Relaxed surfaces of TiB2 (P6/mmm)

Miller indices refer to the conventional cell with roughly a = 3.0 Å, c = 3.2 Å. A slab's termination, or an adsorbate's site, needn't be the most stable one. Unless it was free, the lattice is the bulk crystal's, which may come from another functional.

A (10-11) slab (10 B and 5 Ti atoms), relaxed in r2SCAN:
15
Lattice="3.025 0 0 1.5125 4.1525 0 0 0 23.5079" pbc="T T F"
B 1.512 0.796 7.44
Ti 3.025 2.469 7.719
B 3.025 0.165 7.915
B 1.512 3.199 9.352
Ti 1.512 0.837 9.75
B 3.025 2.643 10.04
B 3.025 1.55 11.421
Ti 1.512 3.347 11.754
B 1.512 0.991 12.087
B 3.025 4.05 13.468
Ti 3.025 1.704 13.758
B 1.512 3.494 14.156
B 1.512 2.376 15.593
Ti 1.512 0.072 15.788
B 3.025 1.745 16.068

A (10-11) slab with H added as an adsorbate (30 B, 1 H and 15 Ti atoms), relaxed in r2SCAN with the first 24 atoms held:
46
Lattice="4.5375 4.1525 0 -4.5375 4.1525 0 0 0 23.5079" pbc="T T F"
B -3.025 4.948 6.19
B 0 4.948 6.19
B 3.025 4.948 6.19
Ti 0 2.469 6.469
Ti -1.512 6.621 6.469
Ti 1.512 6.621 6.469
B 0 0.165 6.665
B -1.512 4.318 6.665
B 1.512 4.318 6.665
B -1.512 3.199 8.102
B 1.512 3.199 8.102
B 0 7.352 8.102
Ti -3.025 4.99 8.5
Ti 0 4.99 8.5
Ti 3.025 4.99 8.5
B 0 2.643 8.79
B -1.512 6.796 8.79
B 1.512 6.796 8.79
B 0 1.55 10.171
B -1.512 5.703 10.171
B 1.512 5.703 10.171
Ti -1.512 3.347 10.504
Ti 1.512 3.347 10.504
Ti 0 7.499 10.504
B -3.025 5.145 10.833
B 0 5.146 10.838
B 3.025 5.146 10.838
B -3.025 4.055 12.21
B -0.001 4.052 12.218
B 3.026 4.052 12.218
Ti 0.003 1.708 12.512
Ti 1.512 5.849 12.533
Ti -1.516 5.86 12.512
B -1.521 3.495 12.895
B 1.512 3.495 12.907
B 0.008 7.648 12.895
B -1.5 2.414 14.339
B -0.012 6.566 14.339
B 1.512 2.395 14.35
Ti -0.028 4.226 14.514
Ti 3.053 4.226 14.514
Ti -3.025 4.251 14.53
B -0.002 1.772 14.834
B -1.51 5.925 14.834
B 1.512 5.989 14.849
H 1.512 5.073 15.728

A (10-11) slab with OH added as an adsorbate (30 B, 1 H, 1 O and 15 Ti atoms), relaxed in r2SCAN with the first 24 atoms held:
47
Lattice="4.5375 4.1525 0 -4.5375 4.1525 0 0 0 23.5079" pbc="T T F"
B -3.025 4.948 6.19
B 0 4.948 6.19
B 3.025 4.948 6.19
Ti 0 2.469 6.469
Ti -1.512 6.621 6.469
Ti 1.512 6.621 6.469
B 0 0.165 6.665
B -1.512 4.318 6.665
B 1.512 4.318 6.665
B -1.512 3.199 8.102
B 1.512 3.199 8.102
B 0 7.352 8.102
Ti -3.025 4.99 8.5
Ti 0 4.99 8.5
Ti 3.025 4.99 8.5
B 0 2.643 8.79
B -1.512 6.796 8.79
B 1.512 6.796 8.79
B 0 1.55 10.171
B -1.512 5.703 10.171
B 1.512 5.703 10.171
Ti -1.512 3.347 10.504
Ti 1.512 3.347 10.504
Ti 0 7.499 10.504
B -3.026 5.146 10.84
B 0 5.147 10.834
B 3.026 5.146 10.84
B -3.023 4.052 12.219
B 0 4.054 12.207
B 3.023 4.052 12.218
Ti 0 1.696 12.546
Ti -1.509 5.862 12.509
Ti 1.509 5.862 12.509
B -1.505 3.494 12.889
B 1.505 3.493 12.889
B 0 7.65 12.914
B -1.531 2.43 14.322
B 1.531 2.43 14.322
B 0 6.521 14.312
Ti -3.001 4.224 14.526
Ti 3 4.224 14.525
Ti 0 4.258 14.522
B -1.518 5.924 14.835
B 1.518 5.923 14.835
B 0 1.913 14.889
O -0.003 0.808 15.917
H -0.002 1.069 16.842
